Relaxed surfaces of Ni15H16TiCu14 (P4)

Miller indices refer to the conventional cell with roughly a = 5.8 Å, c = 11.0 Å. A slab's termination, or an adsorbate's site, needn't be the most stable one. Unless it was free, the lattice is the bulk crystal's, which may come from another functional.

A (001) slab (14 Cu, 16 H, 15 Ni and 1 Ti atoms), relaxed in RPBE with the first 11 atoms held:
46
Lattice="5.8846 0 0 0 5.8846 0 0 0 24.3642" pbc="T T F"
Cu 0 0 11.375
Cu 3.556 1.124 11.414
Cu 1.124 2.328 11.414
Cu 4.761 3.556 11.414
Cu 2.328 4.761 11.414
H 2.942 2.942 11.512
Cu 1.754 0.595 13.22
Cu 5.289 1.754 13.22
Ni 2.942 2.942 13.197
Cu 0.595 4.131 13.22
Cu 4.131 5.289 13.22
H 1.735 0.669 7.275
H 5.215 1.735 7.275
H 2.942 2.942 7.25
H 0.669 4.149 7.275
H 4.149 5.215 7.275
Ni 0 0 7.582
Ni 3.522 1.189 7.586
Ni 1.189 2.362 7.586
Ni 4.696 3.522 7.586
Ni 2.362 4.696 7.586
H 0 0 9.316
H 3.627 1.037 9.375
H 1.037 2.258 9.375
Ti 2.942 2.942 9.352
H 4.847 3.627 9.375
H 2.258 4.847 9.375
Ni 1.755 0.614 9.482
Ni 5.271 1.755 9.482
Ni 0.614 4.129 9.482
Ni 4.129 5.271 9.482
Cu 0 0 15
Cu 3.523 1.19 14.982
Cu 1.19 2.362 14.982
Cu 4.694 3.523 14.982
Cu 2.362 4.694 14.982
Ni 1.77 0.584 16.779
Ni 5.301 1.77 16.779
Ni 2.942 2.942 16.781
Ni 0.584 4.115 16.779
Ni 4.115 5.301 16.779
H 0 0 17.066
H 3.538 1.171 17.085
H 1.171 2.347 17.085
H 4.714 3.538 17.085
H 2.347 4.714 17.085

A (001) slab with H added as an adsorbate (14 Cu, 17 H, 15 Ni and 1 Ti atoms), relaxed in RPBE with the first 31 atoms held:
47
Lattice="5.8846 0 0 0 5.8846 0 0 0 24.3642" pbc="T T F"
H 1.735 0.669 6.025
H 5.215 1.735 6.025
H 2.942 2.942 6
H 0.669 4.149 6.025
H 4.149 5.215 6.025
Ni 0 0 6.332
Ni 3.522 1.189 6.336
Ni 1.189 2.362 6.336
Ni 4.696 3.522 6.336
Ni 2.362 4.696 6.336
H 0 0 8.066
H 3.627 1.037 8.125
H 1.037 2.258 8.125
Ti 2.942 2.942 8.102
H 4.847 3.627 8.125
H 2.258 4.847 8.125
Ni 1.755 0.614 8.232
Ni 5.271 1.755 8.232
Ni 0.614 4.129 8.232
Ni 4.129 5.271 8.232
Cu 0 0 10.125
Cu 3.556 1.124 10.164
Cu 1.124 2.328 10.164
Cu 4.761 3.556 10.164
Cu 2.328 4.761 10.164
H 2.942 2.942 10.262
Ni 2.942 2.942 11.947
Cu 1.754 0.595 11.97
Cu 5.289 1.754 11.97
Cu 0.595 4.131 11.97
Cu 4.131 5.289 11.97
Cu 0.018 0.009 13.743
Cu 3.516 1.186 13.733
Cu 1.196 2.367 13.733
Cu 4.677 3.517 13.724
Cu 2.36 4.694 13.74
Ni 5.296 1.769 15.502
Ni 0.564 4.16 15.518
Ni 4.135 5.257 15.517
Ni 1.803 0.597 15.605
Ni 2.909 2.934 15.607
H 3.741 1.005 15.681
H 0.951 2.515 15.678
H 0.018 5.865 15.845
H 4.683 3.557 15.856
H 2.345 4.709 15.857
H 2.349 1.78 16.618

A (001) slab with H added as an adsorbate (14 Cu, 17 H, 15 Ni and 1 Ti atoms), relaxed in RPBE with the first 26 atoms held:
47
Lattice="5.8846 0 0 0 5.8846 0 0 0 24.3642" pbc="T T F"
H 0 0 6.048
H 3.538 1.171 6.029
H 1.171 2.347 6.029
H 4.714 3.538 6.029
H 2.347 4.714 6.029
Ni 1.77 0.584 6.335
Ni 5.301 1.77 6.335
Ni 2.942 2.942 6.333
Ni 0.584 4.115 6.335
Ni 4.115 5.301 6.335
Cu 0 0 8.114
Cu 3.523 1.19 8.132
Cu 1.19 2.362 8.132
Cu 4.694 3.523 8.132
Cu 2.362 4.694 8.132
Cu 1.754 0.595 9.894
Cu 5.289 1.754 9.894
Ni 2.942 2.942 9.917
Cu 0.595 4.131 9.894
Cu 4.131 5.289 9.894
H 2.942 2.942 11.603
Cu 0 0 11.739
Cu 3.556 1.124 11.701
Cu 1.124 2.328 11.701
Cu 4.761 3.556 11.701
Cu 2.328 4.761 11.701
Ni 1.746 0.61 13.629
Ni 5.273 1.745 13.629
Ni 0.611 4.137 13.629
Ni 4.137 5.272 13.629
H 3.63 1.035 13.719
H 1.036 2.253 13.72
Ti 2.942 2.941 13.748
H 4.847 3.63 13.719
H 2.252 4.847 13.72
H 5.883 5.882 13.797
Ni 3.526 1.188 15.518
Ni 1.187 2.356 15.517
Ni 4.694 3.525 15.519
Ni 2.357 4.694 15.518
Ni 5.88 5.884 15.639
H 1.789 0.653 15.741
H 5.226 1.789 15.75
H 0.652 4.095 15.741
H 4.095 5.228 15.75
H 2.939 2.941 15.856
H 5.884 5.884 17.118

A (001) slab with H added as an adsorbate (14 Cu, 17 H, 15 Ni and 1 Ti atoms), relaxed in RPBE with the first 26 atoms held:
47
Lattice="5.8846 0 0 0 5.8846 0 0 0 24.3642" pbc="T T F"
H 0 0 6.048
H 3.538 1.171 6.029
H 1.171 2.347 6.029
H 4.714 3.538 6.029
H 2.347 4.714 6.029
Ni 1.77 0.584 6.335
Ni 5.301 1.77 6.335
Ni 2.942 2.942 6.333
Ni 0.584 4.115 6.335
Ni 4.115 5.301 6.335
Cu 0 0 8.114
Cu 3.523 1.19 8.132
Cu 1.19 2.362 8.132
Cu 4.694 3.523 8.132
Cu 2.362 4.694 8.132
Cu 1.754 0.595 9.894
Cu 5.289 1.754 9.894
Ni 2.942 2.942 9.917
Cu 0.595 4.131 9.894
Cu 4.131 5.289 9.894
H 2.942 2.942 11.603
Cu 0 0 11.739
Cu 3.556 1.124 11.701
Cu 1.124 2.328 11.701
Cu 4.761 3.556 11.701
Cu 2.328 4.761 11.701
Ni 1.753 0.61 13.646
Ni 5.278 1.766 13.622
Ni 0.614 4.121 13.638
Ni 4.148 5.273 13.615
H 3.647 1.045 13.689
Ti 2.933 2.946 13.745
H 4.839 3.645 13.727
H 2.236 4.833 13.696
H 1.031 2.274 13.811
H 5.882 5.876 13.799
H 1.94 0.505 15.491
Ni 3.539 1.185 15.48
Ni 4.671 3.565 15.528
Ni 2.353 4.662 15.534
Ni 1.118 2.332 15.63
Ni 0.009 5.875 15.6
H 5.128 1.91 15.655
H 2.919 2.933 15.851
H 0.652 4.134 15.92
H 4.15 5.217 15.906
H 0.577 1.069 16.67
